Relaxed structures from a DFT study of interstitial H near the interface of HfO2/SiO2 on Si0.75Ge0.25(001) strained to Si

They can include metastable forms and reference structures, such as a clean host or a free molecule. Learned potentials proposed many of the starting structures, and made any amorphous part.

A periodic cell (Ge22H5Hf33O130Si100, net moment 1 μB), relaxed in r2SCAN:
290
Lattice="10.8885 0 0 0 10.8885 0 1.0626 -0.3853 38.1647" pbc="T T T"
O 2.917 2.572 0.116
O 8.329 8.135 0.138
Si 4.022 9.249 0.141
Si 9.526 9.24 0.204
Si 1.516 1.746 0.271
Si 4.056 3.753 0.255
Si 2.042 6.902 0.262
Si 7.191 7.013 0.414
Si 7.563 1.794 0.479
Si 9.174 3.591 0.486
Ge 2.212 10.493 0.969
Si 0.303 8.084 1.468
Si 8.573 0.038 1.627
Si 5.759 2.771 1.623
Ge 5.585 8.255 1.641
Si 3.079 5.401 1.661
Ge 8.302 5.399 1.727
Ge 0.093 2.773 1.79
H 3.599 0.575 2.204
Si 9.843 6.751 2.943
Si 1.486 9.475 2.98
Ge 7.071 9.624 2.98
Si 4.479 1.448 3.082
Ge 1.589 4.172 3.054
Si 4.351 6.798 3.072
Si 9.79 1.297 3.179
Si 6.954 4.104 3.15
Ge 8.453 8.145 4.336
Ge 2.974 2.726 4.413
Si 8.382 2.719 4.442
Si 2.954 8.204 4.351
Si 0.28 -0.043 4.473
Si 5.722 0.033 4.452
Si 0.231 5.499 4.45
Si 5.67 5.487 4.507
Si 1.623 1.345 5.824
Si 7.049 1.38 5.812
Si 4.295 4.124 5.808
Si 9.772 4.091 5.799
Si 7.076 6.831 5.819
Si 1.601 6.866 5.753
Si 4.328 9.539 5.776
Si 9.77 9.516 5.781
Si 3.004 0.026 7.181
Ge 8.415 0 7.174
Si 0.249 2.725 7.175
Ge 5.648 2.728 7.165
Ge 2.937 5.498 7.175
Si 8.438 5.471 7.178
Ge 0.214 8.149 7.176
Si 5.697 8.19 7.176
Si 4.325 1.371 8.595
Si 9.787 1.369 8.557
Si 1.578 4.108 8.558
Ge 7.034 4.125 8.561
Si 4.354 6.823 8.563
Si 9.754 6.799 8.604
Si 7.043 9.535 8.576
Ge 1.603 9.56 8.558
Si 5.721 0.029 9.944
Si 11.081 -0.002 9.937
Si 2.98 2.793 9.912
Ge 8.392 2.698 9.965
Si 11.123 5.446 9.958
Si 5.665 5.469 9.964
Ge 2.996 8.173 9.973
Si 8.393 8.181 9.956
Si 1.59 1.397 11.154
Si 9.732 4.114 11.3
Si 1.59 6.802 11.339
Si 7.017 6.83 11.306
Si 4.402 9.566 11.303
Si 7.03 1.341 11.41
Si 4.34 4.11 11.373
Si 9.727 9.54 11.369
Ge 2.992 0.108 12.531
Ge 11.083 2.658 12.561
Si 3.002 5.528 12.717
Ge 8.362 5.473 12.711
Si 11.125 8.174 12.698
Si 8.363 -0.028 12.812
Si 5.689 2.727 12.779
Ge 5.708 8.191 12.762
Ge 1.587 4.069 13.903
Si 1.672 9.593 13.889
Si 4.317 1.33 14.103
Si 9.792 1.317 14.081
Si 9.77 6.844 14.099
Si 7.009 4.1 14.178
Si 4.259 6.911 14.196
Ge 7.057 9.521 14.365
Si 2.661 2.497 15.249
Si 0.566 0.17 15.312
Si 8.733 2.963 15.34
Si 10.943 5.206 15.255
Si 3.279 8.766 15.373
Si 5.079 10.412 15.425
Si 5.857 5.756 15.46
Si 8.271 7.829 15.639
O 1.592 1.366 15.758
O 9.842 4.093 15.821
O 7.082 6.745 15.904
H 0.824 5.813 16.361
O 3.076 3.301 16.596
O 8.191 2.187 16.675
O 11.2 10.235 16.715
H 5.321 -0.05 16.834
O 2.487 8.641 16.841
O 5.118 5.412 16.875
O 8.913 8.077 17.135
Si 1.285 9.354 17.693
O 6.484 3.556 18.043
Si 2.6 3.377 18.139
Si 7.863 2.715 18.17
O 10.039 5.903 18.168
O 1.075 3.97 18.251
Si 5.319 4.653 18.279
Si 9.796 7.493 18.374
O 11.23 8.242 18.395
O 9.231 3.462 18.67
O 2.69 1.899 18.762
O 3.835 4.218 18.805
Si 10.507 4.484 18.821
O 1.966 10.261 18.847
O 7.439 1.506 19.132
O 5.952 5.578 19.45
Si 2.064 0.752 19.694
O 9.006 7.732 19.799
O 0.559 1.271 20.051
O 6.655 10.073 20.144
Si 7.521 0.547 20.418
O 10.727 4.736 20.392
O 9.118 0.257 20.6
O 2.92 0.564 21.047
Si 6.377 5.189 20.967
Si 10.381 1.031 21.216
O 7.82 4.531 21.243
Si 9.187 7.989 21.393
Hf 5.985 8.801 21.474
O 5.27 4.158 21.593
O 6.369 6.661 21.671
O 7.064 1.21 21.811
O 3.236 5.756 21.821
O 10.352 8.957 21.753
Hf 9.705 4.462 21.993
O 4.133 8.229 22.038
O 10.019 2.415 22.059
O 9.313 6.58 22.247
O 7.844 8.569 22.215
O 2.838 3.138 22.325
Si 3.873 4.363 22.349
O 1.534 7.696 22.31
O 11.036 0.281 22.498
Si 2.998 7.183 22.527
O 5.379 10.275 22.739
Hf 3.134 1.032 22.955
O 11.277 4.813 23.308
Hf 0.68 9.233 23.288
Hf 7.567 6.635 23.493
O 2.572 9.951 23.454
Hf 6.564 0.847 23.699
O 4.889 1.957 23.746
O 1.574 1.813 23.896
O 3.823 4.599 24.006
O 6.454 5.007 23.977
Hf 10.418 1.538 24.116
O 8.844 4.861 24.111
O 8.392 1.981 24.166
O 3.33 7.205 24.204
O 5.864 7.615 24.198
Hf 1.831 3.827 24.334
Hf 4.423 9.191 24.287
O 11.445 7.826 24.82
Hf 10.411 6.031 24.893
O 8.711 7.452 24.948
O 10.614 10.599 24.892
Hf 5.022 5.922 25.139
O 6.2 10.145 25.056
O 3.698 0.337 25.219
Hf 7.486 3.605 25.172
O 10.979 3.07 25.416
O 1.36 5.478 25.628
O 6.565 1.669 25.709
Hf 4.525 2.197 25.884
O 2.7 3.008 26.058
O 5.57 4.01 26.087
Hf 2.138 7.315 26.167
O 3.697 8.771 26.189
O 6.676 6.272 26.481
O 3.74 6.019 26.662
O 8.579 9.766 26.683
O 9.766 5.991 26.765
Hf 6.796 -0.249 26.922
Hf 8.274 7.585 26.943
Hf 10.498 10.416 26.947
O 1.433 0.77 27.004
O 1.261 9.117 27.027
O 7.975 3.756 27.066
Hf 2.999 10.471 27.064
O 9.9 1.448 27.193
Hf 0.915 2.709 27.312
O 4.673 0.884 27.514
O 6.469 8.814 27.724
Hf 6.487 4.913 28.048
O 1.924 6.898 28.226
O 9.953 7.943 28.174
O 7.244 1.128 28.356
O 10.369 3.909 28.355
Hf 8.854 2.494 28.538
O 2.218 3.782 28.473
O 4.881 3.661 28.604
Hf 3.356 5.462 28.642
O 7.999 6.172 28.702
Hf 9.931 5.851 28.904
O 5.196 6.383 29.006
O 2.753 9.714 29.026
O 10.595 10.328 29.03
Hf 0.813 8.507 29.132
Hf 5.573 1.876 29.364
O 0.899 1.859 29.497
O 7.271 3.465 29.561
Hf 5.728 8.324 29.553
O 5.381 10.479 29.826
O 3.703 1.502 30.052
O 11.045 6.934 30.267
O 9.256 1.884 30.433
Hf 2.328 2.96 30.352
O 2.881 5.103 30.529
O 7.345 8.195 30.528
Hf 10.872 0.486 30.737
Hf 3.578 10.356 30.685
O 9.499 4.677 30.867
O 0.896 9.358 31.041
O 4.372 8.469 31.065
O 5.818 2.51 31.398
Hf 7.895 3.245 31.555
O 1.92 0.85 31.751
O 1.01 3.687 31.79
Si 10.535 4.511 32.086
Si 7.673 8.399 32.097
O 3.463 3.373 32.231
O 7.039 4.93 32.236
Hf 11.126 7.871 32.294
O 9.852 0.082 32.425
O 2.352 7.212 32.418
O 9.135 7.837 32.358
O 7.429 9.947 32.468
Hf 2.471 5.181 32.593
Si 4.798 2.6 32.673
O 7.776 1.697 32.777
O 11.194 5.813 32.763
O 6.462 7.59 32.917
O 3.169 9.834 32.882
O 4.231 1.112 33.037
Si 8.38 0.239 33.072
Si 2.713 0.479 33.147
O 4.681 5.942 33.091
Hf 4.001 7.944 33.142
O 9.686 3.607 33.178
Si 6.33 5.939 33.246
O 5.413 3.313 34.008
O 11.161 8.717 34.087
O 1.878 0.816 34.45
O 2.386 5.144 34.55
O 8.248 0.059 34.697
O 7.121 5.845 34.672
Si 9.915 3.459 34.84
O 3.351 7.55 34.993
O 11.454 2.938 35.137
O 8.745 2.513 35.393
O 9.572 4.928 35.399
O 9.203 7.485 35.394
Si 1.898 2.03 35.536
O 3.454 2.553 35.472
Si 5.085 2.776 35.532
Si 10.717 8.122 35.512
O 6.164 1.54 35.65
Si 8.431 6.077 35.617
Si 2.365 6.377 35.591
Si 7.781 1.233 35.704
O 11.749 6.924 35.848
O 5.413 3.729 36.817
O 10.822 9.183 36.767
O 1.739 1.414 37.017
O 2.713 5.737 37.052
O 7.837 6.003 37.127
H 5.746 9.458 37.113
O 8.117 0.783 37.21
H 10.744 3.645 37.336
O 4.292 7.498 37.871

A periodic cell (Ge22H5Hf33O130Si100, charge +1), relaxed in r2SCAN:
290
Lattice="10.8885 0 0 0 10.8885 0 1.0626 -0.3853 38.1647" pbc="T T T"
O 2.964 2.704 0.144
O 8.293 8.161 0.141
Si 4.038 3.938 0.174
Si 9.468 9.286 0.186
Si 1.632 1.771 0.335
Si 1.981 7.06 0.275
Si 4.067 9.376 0.282
Si 7.633 1.845 0.393
Si 9.245 3.628 0.448
Si 7.206 6.987 0.388
Si 5.902 3.041 1.414
Ge 2.75 -0.007 1.532
Si 0.221 8.129 1.486
Si 8.522 0.08 1.629
Si 3.055 5.526 1.64
Ge 5.588 8.176 1.629
Ge 8.323 5.401 1.721
Ge 0.106 2.77 1.776
H 5.014 1.819 1.991
Ge 1.556 4.24 3.008
Si 9.802 6.804 2.974
Si 1.477 9.479 2.997
Ge 7.013 9.63 2.951
Si 4.068 1.169 3.143
Si 4.333 6.812 3.111
Si 9.783 1.304 3.169
Si 6.963 4.125 3.183
Si 5.628 -0.008 4.436
Si 8.365 2.701 4.444
Ge 2.899 2.788 4.412
Si 2.904 8.186 4.386
Ge 8.394 8.18 4.351
Si 0.247 -0.046 4.482
Si 0.192 5.52 4.452
Si 5.645 5.489 4.525
Si 1.572 1.359 5.832
Si 6.976 1.377 5.777
Si 4.278 4.117 5.819
Si 9.734 4.099 5.798
Si 7.04 6.843 5.835
Si 1.56 6.852 5.779
Si 4.268 9.518 5.812
Si 9.731 9.525 5.791
Si 2.961 0.041 7.19
Ge 8.35 0.002 7.158
Si 0.199 2.733 7.185
Ge 5.616 2.72 7.175
Ge 2.901 5.482 7.184
Si 8.406 5.479 7.182
Si 5.654 8.181 7.199
Ge 11.063 8.153 7.187
Si 9.727 1.371 8.55
Si 4.289 1.371 8.607
Si 1.54 4.103 8.569
Ge 7.001 4.129 8.563
Si 4.309 6.814 8.575
Si 9.719 6.802 8.615
Si 7.002 9.536 8.584
Ge 1.56 9.569 8.565
Si 11.028 0.003 9.932
Si 2.943 2.792 9.921
Si 5.684 0.028 9.953
Ge 8.353 2.703 9.971
Si 11.089 5.448 9.965
Si 5.627 5.466 9.97
Ge 2.955 8.176 9.976
Si 8.355 8.183 9.962
Si 1.547 1.396 11.152
Si 9.697 4.115 11.305
Si 1.553 6.805 11.344
Si 6.98 6.83 11.31
Si 4.367 9.562 11.308
Si 6.994 1.343 11.415
Si 4.304 4.11 11.38
Si 9.688 9.542 11.372
Ge 2.952 0.106 12.527
Ge 11.05 2.658 12.564
Si 2.969 5.532 12.72
Ge 8.328 5.474 12.715
Si 11.089 8.178 12.699
Si 8.328 -0.026 12.816
Si 5.654 2.728 12.784
Ge 5.675 8.191 12.768
Ge 1.556 4.071 13.902
Si 1.639 9.593 13.89
Si 4.28 1.327 14.097
Si 9.761 1.316 14.081
Si 9.738 6.847 14.097
Si 6.977 4.099 14.181
Si 4.228 6.909 14.201
Ge 7.026 9.522 14.37
Si 2.632 2.5 15.249
Si 0.536 0.17 15.316
Si 8.704 2.963 15.34
Si 10.914 5.21 15.254
Si 3.247 8.764 15.371
Si 5.044 10.413 15.423
Si 5.827 5.754 15.466
Si 8.245 7.83 15.644
O 1.559 1.371 15.75
O 9.812 4.097 15.808
O 7.053 6.747 15.89
H 0.8 5.821 16.353
O 3.06 3.306 16.586
O 8.168 2.182 16.669
O 11.176 10.233 16.714
H 5.286 -0.041 16.828
O 2.458 8.634 16.832
O 5.098 5.41 16.879
O 8.891 8.071 17.134
Si 1.262 9.351 17.694
O 6.467 3.55 18.033
Si 2.586 3.374 18.134
Si 7.847 2.711 18.169
O 1.059 3.966 18.234
O 10.022 5.897 18.156
Si 5.306 4.647 18.284
Si 9.776 7.485 18.375
O 11.208 8.237 18.39
O 2.679 1.891 18.741
O 9.218 3.458 18.655
O 3.82 4.213 18.802
Si 10.494 4.48 18.814
O 1.955 10.257 18.838
O 7.428 1.498 19.124
O 5.947 5.571 19.448
Si 2.059 0.749 19.686
O 8.99 7.722 19.797
O 0.558 1.271 20.044
O 6.658 10.062 20.135
Si 7.522 0.538 20.409
O 10.722 4.731 20.381
O 9.119 0.253 20.585
O 2.923 0.56 21.032
Si 6.383 5.182 20.963
Si 10.38 1.025 21.209
O 7.827 4.523 21.23
Si 9.189 7.983 21.391
Hf 5.992 8.793 21.469
O 5.28 4.147 21.587
O 6.379 6.653 21.667
O 10.361 8.946 21.736
O 7.069 1.202 21.802
O 3.246 5.746 21.816
Hf 9.709 4.455 21.989
O 4.142 8.22 22.038
O 10.021 2.409 22.053
O 9.317 6.573 22.243
O 7.849 8.566 22.216
O 2.847 3.129 22.317
Si 3.883 4.353 22.343
O 1.542 7.686 22.303
O 11.034 0.271 22.489
Si 3.006 7.173 22.523
O 5.382 10.27 22.73
Hf 3.143 1.023 22.942
O 11.286 4.805 23.299
Hf 0.687 9.224 23.276
O 2.577 9.945 23.444
Hf 7.573 6.628 23.491
Hf 6.571 0.838 23.689
O 4.896 1.949 23.738
O 1.584 1.803 23.887
O 3.834 4.587 24.002
O 6.462 4.997 23.973
Hf 10.427 1.529 24.109
O 8.853 4.852 24.105
O 8.401 1.971 24.16
O 3.337 7.194 24.199
O 5.871 7.604 24.196
Hf 1.839 3.818 24.323
Hf 4.43 9.181 24.278
O 11.455 7.818 24.812
Hf 10.424 6.022 24.883
O 8.724 7.443 24.942
O 10.63 10.591 24.886
O 6.213 10.134 25.044
Hf 5.03 5.911 25.135
O 3.709 0.326 25.211
Hf 7.496 3.595 25.163
O 10.991 3.063 25.409
O 1.372 5.468 25.619
O 6.573 1.659 25.701
Hf 4.534 2.19 25.87
O 2.708 3.001 26.052
O 5.581 4.001 26.086
Hf 2.147 7.306 26.158
O 3.707 8.76 26.181
O 6.692 6.261 26.475
O 3.751 6.012 26.661
O 8.597 9.756 26.674
O 9.783 5.982 26.76
Hf 6.815 -0.259 26.905
Hf 8.291 7.574 26.934
Hf 10.516 10.408 26.936
O 1.448 0.765 27.006
O 1.273 9.108 27.02
O 7.989 3.744 27.057
Hf 3.014 10.463 27.051
O 9.918 1.441 27.182
Hf 0.931 2.705 27.3
O 4.68 0.883 27.507
O 6.489 8.803 27.709
Hf 6.5 4.904 28.039
O 1.928 6.886 28.221
O 9.967 7.932 28.172
O 7.257 1.117 28.344
O 10.382 3.899 28.355
Hf 8.867 2.482 28.52
O 2.231 3.779 28.472
O 4.893 3.655 28.609
Hf 3.369 5.461 28.638
O 8.017 6.154 28.699
Hf 9.95 5.844 28.894
O 5.214 6.376 28.999
O 2.766 9.699 29.014
O 10.612 10.321 29.027
Hf 0.828 8.5 29.123
Hf 5.585 1.863 29.344
O 0.919 1.853 29.508
Hf 5.757 8.313 29.535
O 7.288 3.455 29.55
O 5.394 10.463 29.809
O 3.721 1.489 30.058
Hf 2.353 2.957 30.346
O 11.056 6.931 30.272
O 9.266 1.868 30.423
O 2.899 5.106 30.533
O 7.374 8.184 30.517
Hf 10.892 0.479 30.73
Hf 3.592 10.342 30.667
O 9.528 4.652 30.89
O 4.397 8.453 31.048
O 0.926 9.352 31.036
O 5.847 2.484 31.384
Hf 7.92 3.232 31.528
O 1.939 0.844 31.768
O 1.053 3.682 31.801
Si 10.573 4.495 32.1
Si 7.702 8.398 32.082
O 3.497 3.37 32.221
O 7.071 4.918 32.22
Hf 11.156 7.859 32.277
O 9.873 0.08 32.428
O 2.385 7.203 32.417
O 9.164 7.846 32.364
O 7.446 9.949 32.445
Hf 2.506 5.175 32.595
Si 4.827 2.587 32.652
O 7.803 1.707 32.789
O 11.225 5.805 32.773
O 6.497 7.583 32.909
O 3.214 9.826 32.864
Si 8.396 0.238 33.053
Si 2.747 0.463 33.147
O 4.257 1.114 33.061
O 4.721 5.931 33.094
Hf 4.051 7.94 33.103
O 9.764 3.576 33.21
Si 6.371 5.929 33.23
O 5.444 3.312 33.983
O 11.202 8.707 34.084
O 1.933 0.766 34.479
O 2.423 5.171 34.57
O 7.185 5.824 34.649
O 8.24 0.051 34.682
Si 9.986 3.429 34.858
O 3.415 7.587 34.977
O 11.507 2.874 35.223
O 8.801 2.498 35.416
O 9.642 4.901 35.423
O 9.259 7.458 35.406
O 3.49 2.544 35.494
Si 5.112 2.808 35.502
Si 10.76 8.125 35.507
Si 1.961 1.961 35.577
Si 8.489 6.047 35.596
Si 2.433 6.426 35.581
Si 7.81 1.235 35.681
O 6.203 1.595 35.697
O 11.821 6.968 35.899
O 5.405 3.84 36.744
O 10.809 9.207 36.763
O 1.889 1.298 37.064
O 2.838 5.842 37.061
O 7.874 5.967 37.109
O 8.164 0.752 37.184
H 10.848 3.752 37.339
H 5.766 9.612 37.258
O 4.01 7.906 37.966

A periodic cell (Ge22H5Hf33O130Si100, charge +1), relaxed in r2SCAN:
290
Lattice="10.8885 0 0 0 10.8885 0 1.0626 -0.3853 38.1647" pbc="T T T"
O 2.916 2.61 0.147
O 8.313 8.151 0.14
Si 4.045 3.806 0.233
Si 4.088 9.284 0.189
Si 9.496 9.265 0.182
Si 1.527 1.769 0.283
Si 2.006 6.965 0.257
Si 7.208 6.994 0.394
Si 7.563 1.808 0.458
Si 9.182 3.598 0.468
Ge 2.529 10.695 1.281
Si 0.263 8.099 1.466
Si 8.553 0.055 1.622
Si 5.774 2.835 1.586
Si 3.075 5.457 1.639
Ge 5.603 8.198 1.644
Ge 8.328 5.408 1.719
Ge 0.081 2.778 1.787
H 3.617 0.768 2.12
Ge 1.575 4.211 3.023
Si 9.828 6.787 2.967
Si 1.482 9.458 3.012
Ge 7.055 9.627 2.962
Si 4.545 1.585 3.141
Si 4.346 6.793 3.092
Si 9.783 1.297 3.176
Si 6.972 4.125 3.161
Si 5.699 0.024 4.439
Si 8.381 2.721 4.444
Ge 2.936 2.773 4.423
Si 2.945 8.184 4.377
Ge 8.428 8.168 4.351
Si 0.265 -0.037 4.481
Si 0.222 5.515 4.452
Si 5.671 5.49 4.52
Si 1.61 1.352 5.829
Si 7.032 1.389 5.804
Si 4.294 4.137 5.826
Si 9.761 4.103 5.8
Si 7.064 6.842 5.832
Si 1.587 6.86 5.775
Si 4.302 9.547 5.786
Si 9.758 9.524 5.793
Si 2.989 0.038 7.191
Ge 8.394 0.007 7.175
Si 0.235 2.736 7.177
Ge 5.638 2.729 7.174
Ge 2.927 5.5 7.194
Si 8.428 5.479 7.184
Ge 0.201 8.155 7.187
Si 5.682 8.2 7.182
Si 4.314 1.376 8.605
Si 9.769 1.379 8.557
Si 1.566 4.109 8.568
Ge 7.024 4.132 8.566
Si 4.341 6.834 8.572
Si 9.742 6.804 8.614
Si 7.029 9.541 8.583
Ge 1.589 9.568 8.566
Si 11.062 0.006 9.938
Si 2.969 2.798 9.921
Si 5.71 0.034 9.952
Ge 8.38 2.706 9.972
Si 5.653 5.476 9.968
Si 11.112 5.45 9.964
Ge 2.982 8.182 9.981
Si 8.38 8.186 9.961
Si 1.575 1.402 11.157
Si 9.721 4.12 11.307
Si 1.577 6.807 11.343
Si 7.005 6.835 11.312
Si 4.392 9.57 11.31
Si 7.019 1.347 11.415
Si 4.328 4.117 11.378
Si 9.713 9.546 11.372
Ge 2.979 0.112 12.532
Ge 11.071 2.661 12.566
Si 2.99 5.534 12.721
Ge 8.351 5.477 12.717
Si 11.112 8.179 12.699
Si 8.35 -0.023 12.817
Si 5.678 2.733 12.783
Ge 5.698 8.195 12.768
Ge 1.577 4.074 13.904
Si 1.661 9.596 13.889
Si 4.305 1.333 14.102
Si 9.781 1.319 14.083
Si 9.76 6.85 14.101
Si 6.998 4.104 14.182
Si 4.248 6.914 14.2
Ge 7.046 9.526 14.371
Si 0.555 0.17 15.315
Si 2.651 2.502 15.251
Si 8.722 2.965 15.343
Si 10.934 5.211 15.258
Si 3.266 8.768 15.374
Si 5.066 10.417 15.426
Si 5.845 5.757 15.466
Si 8.263 7.833 15.645
O 1.581 1.369 15.749
O 9.831 4.097 15.811
O 7.071 6.749 15.892
H 0.82 5.82 16.358
O 3.067 3.308 16.591
O 8.181 2.184 16.669
O 11.191 10.232 16.711
H 5.31 -0.04 16.832
O 2.473 8.637 16.833
O 5.109 5.413 16.876
O 8.905 8.077 17.134
Si 1.275 9.352 17.694
O 6.471 3.549 18.03
Si 2.591 3.377 18.139
Si 7.853 2.712 18.169
O 1.064 3.968 18.239
O 10.031 5.9 18.156
Si 5.312 4.649 18.282
Si 9.787 7.488 18.376
O 11.221 8.239 18.391
O 2.683 1.895 18.748
O 9.221 3.462 18.657
O 3.826 4.218 18.802
Si 10.498 4.483 18.817
O 1.964 10.26 18.838
O 7.432 1.5 19.125
O 5.952 5.571 19.447
Si 2.062 0.751 19.689
O 8.997 7.724 19.797
O 0.558 1.269 20.043
O 6.655 10.064 20.135
Si 7.52 0.539 20.41
O 10.721 4.734 20.385
O 9.118 0.252 20.586
O 2.922 0.56 21.036
Si 6.378 5.181 20.965
Si 10.379 1.024 21.207
O 7.821 4.522 21.235
Si 9.185 7.983 21.392
Hf 5.986 8.794 21.468
O 5.272 4.148 21.587
O 6.371 6.653 21.668
O 10.354 8.949 21.742
O 7.066 1.201 21.804
O 3.238 5.746 21.816
Hf 9.704 4.455 21.99
O 4.136 8.22 22.04
O 10.018 2.408 22.052
O 9.312 6.573 22.244
O 7.843 8.564 22.213
O 2.839 3.129 22.318
Si 3.875 4.354 22.343
O 1.536 7.687 22.303
O 11.034 0.273 22.488
Si 2.999 7.173 22.523
O 5.379 10.268 22.732
Hf 3.135 1.024 22.947
O 11.279 4.806 23.302
Hf 0.681 9.224 23.278
O 2.572 9.944 23.446
Hf 7.566 6.627 23.491
Hf 6.565 0.839 23.691
O 4.89 1.948 23.74
O 1.576 1.805 23.89
O 3.826 4.587 24.002
O 6.455 4.996 23.975
Hf 10.419 1.53 24.106
O 8.845 4.852 24.106
O 8.393 1.973 24.16
O 3.329 7.193 24.2
O 5.864 7.603 24.198
Hf 1.832 3.818 24.326
Hf 4.424 9.18 24.279
O 11.446 7.817 24.813
Hf 10.414 6.022 24.886
O 8.713 7.442 24.944
O 10.618 10.592 24.885
O 6.202 10.135 25.047
Hf 5.022 5.911 25.135
O 3.698 0.329 25.213
Hf 7.488 3.595 25.166
O 10.98 3.062 25.409
O 1.361 5.468 25.623
O 6.566 1.659 25.703
Hf 4.526 2.189 25.874
O 2.7 3 26.053
O 5.572 4.001 26.087
Hf 2.138 7.306 26.159
O 3.697 8.761 26.182
O 6.68 6.26 26.478
O 3.741 6.01 26.661
O 8.584 9.756 26.676
O 9.768 5.979 26.761
Hf 6.802 -0.259 26.91
Hf 8.277 7.574 26.935
Hf 10.503 10.409 26.935
O 1.435 0.763 27.004
O 1.261 9.107 27.02
O 7.976 3.743 27.063
Hf 3.002 10.463 27.052
O 9.904 1.44 27.186
Hf 0.916 2.703 27.3
O 4.671 0.879 27.51
O 6.477 8.801 27.715
Hf 6.487 4.902 28.041
O 1.919 6.885 28.222
O 9.954 7.929 28.171
O 7.245 1.115 28.349
O 10.37 3.897 28.355
Hf 8.855 2.481 28.527
O 2.218 3.772 28.471
O 4.881 3.651 28.606
Hf 3.356 5.455 28.635
O 8.001 6.156 28.702
Hf 9.933 5.84 28.894
O 5.198 6.372 29.003
O 2.752 9.698 29.015
O 10.597 10.318 29.025
Hf 0.814 8.497 29.122
Hf 5.574 1.864 29.35
O 0.901 1.848 29.504
Hf 5.743 8.31 29.54
O 7.271 3.45 29.558
O 5.381 10.46 29.813
O 3.709 1.487 30.057
Hf 2.335 2.948 30.344
O 11.043 6.926 30.269
O 9.252 1.866 30.43
O 2.882 5.096 30.529
O 7.358 8.19 30.524
Hf 10.873 0.474 30.729
Hf 3.579 10.338 30.667
O 9.504 4.654 30.878
O 0.905 9.347 31.035
O 4.38 8.449 31.053
O 5.828 2.486 31.397
Hf 7.901 3.225 31.54
O 1.926 0.837 31.755
O 1.024 3.674 31.795
Si 10.546 4.493 32.09
Si 7.682 8.393 32.091
O 3.473 3.363 32.227
O 7.052 4.91 32.237
Hf 11.133 7.854 32.273
O 9.86 0.072 32.43
O 2.361 7.198 32.413
O 9.143 7.834 32.369
O 7.432 9.94 32.471
Hf 2.479 5.168 32.585
Si 4.805 2.586 32.664
O 7.786 1.694 32.795
O 11.202 5.799 32.767
O 6.472 7.578 32.91
O 3.19 9.821 32.871
Si 8.387 0.231 33.069
Si 2.725 0.461 33.14
O 4.236 1.109 33.063
O 4.695 5.926 33.092
Hf 4.021 7.932 33.109
O 9.717 3.583 33.195
Si 6.344 5.926 33.236
O 5.412 3.306 34.006
O 11.188 8.697 34.081
O 1.894 0.781 34.456
O 2.393 5.143 34.557
O 8.252 0.049 34.701
O 7.146 5.834 34.663
Si 9.937 3.438 34.845
O 3.381 7.556 34.982
O 11.467 2.899 35.182
O 8.76 2.505 35.416
O 9.601 4.909 35.412
O 9.232 7.468 35.407
Si 1.913 1.985 35.542
O 3.458 2.533 35.503
Si 5.087 2.771 35.519
Si 10.743 8.114 35.502
Si 8.456 6.058 35.6
Si 2.396 6.389 35.575
Si 7.787 1.228 35.694
O 6.17 1.544 35.668
O 11.787 6.94 35.889
O 5.407 3.743 36.803
O 10.822 9.194 36.759
O 1.78 1.329 37.026
O 2.779 5.77 37.048
O 7.853 5.984 37.117
O 8.112 0.772 37.21
H 5.786 9.517 37.164
H 10.774 3.665 37.333
O 4.108 7.734 37.9
